Relaxed surfaces of Ti8N5 (P-4m2)

Miller indices refer to the conventional cell with roughly a = 4.2 Å, c = 8.6 Å. A slab's termination, or an adsorbate's site, needn't be the most stable one. Unless it was free, the lattice is the bulk crystal's, which may come from another functional.

A (100) slab with Cl added as an adsorbate (ClN30Ti48), relaxed in RPBE with the first 40 atoms held:
79
Lattice="8.4509 0 0 0 8.6643 0 0 0 25.2636" pbc="T T F"
N 2.113 0.086 5.96
N 6.338 0.086 5.96
N 2.113 4.326 6.004
N 6.338 4.326 6.004
N 0 6.529 6.009
N 4.225 6.529 6.009
Ti 2.113 2.214 6.203
Ti 6.338 2.214 6.203
Ti 0 4.531 6.222
Ti 4.225 4.531 6.222
Ti 2.113 6.465 6.193
Ti 6.338 6.465 6.193
Ti 0 8.525 6.191
Ti 4.225 8.525 6.191
Ti 2.113 0.127 8.22
Ti 6.338 0.127 8.22
Ti 0 2.084 8.192
Ti 4.225 2.084 8.192
N 2.113 2.173 8.224
N 6.338 2.173 8.224
Ti 2.113 4.233 8.227
Ti 6.338 4.233 8.227
Ti 0 6.578 8.209
Ti 4.225 6.578 8.209
N 0 8.658 8.218
N 4.225 8.658 8.218
N 2.113 0 10.325
N 6.338 0 10.325
Ti 2.113 2.217 10.325
Ti 6.338 2.217 10.325
N 2.113 4.332 10.325
N 6.338 4.332 10.325
Ti 0 4.463 10.325
Ti 4.225 4.463 10.325
Ti 2.113 6.448 10.325
Ti 6.338 6.448 10.325
N 0 6.504 10.325
N 4.225 6.504 10.325
Ti 0 8.523 10.325
Ti 4.225 8.523 10.325
Ti 2.111 0.13 12.443
Ti 6.339 0.128 12.447
Ti 0 2.074 12.424
Ti 4.226 2.075 12.419
N 2.113 2.155 12.42
N 6.339 2.151 12.421
Ti 2.111 4.19 12.44
Ti 6.341 4.188 12.436
Ti 4.22 6.584 12.446
N 0 8.658 12.432
N 4.225 8.659 12.43
Ti 0.004 6.579 12.452
N 2.113 0.012 14.521
N 6.339 0.003 14.537
Ti 2.113 2.192 14.53
Ti 6.329 2.182 14.531
N 2.114 4.304 14.538
N 6.338 4.313 14.514
N 4.221 6.5 14.529
Ti 0.007 4.433 14.58
Ti 4.216 4.423 14.581
Ti 2.108 6.427 14.566
Ti 6.338 6.43 14.568
N 8.449 6.496 14.563
Ti 8.446 8.541 14.554
Ti 4.227 8.555 14.555
Ti 2.109 0.148 16.504
Ti 6.328 0.126 16.531
Ti 6.319 4.167 16.507
Ti 4.215 2.011 16.642
Ti 8.445 1.996 16.605
Ti 2.054 4.191 16.582
Ti 0.104 6.565 16.639
Ti 4.206 6.573 16.554
N 2.1 2.159 16.782
N 6.332 2.151 16.791
N 0.005 8.617 16.776
N 4.213 8.614 16.795
Cl 1.372 5.569 18.567
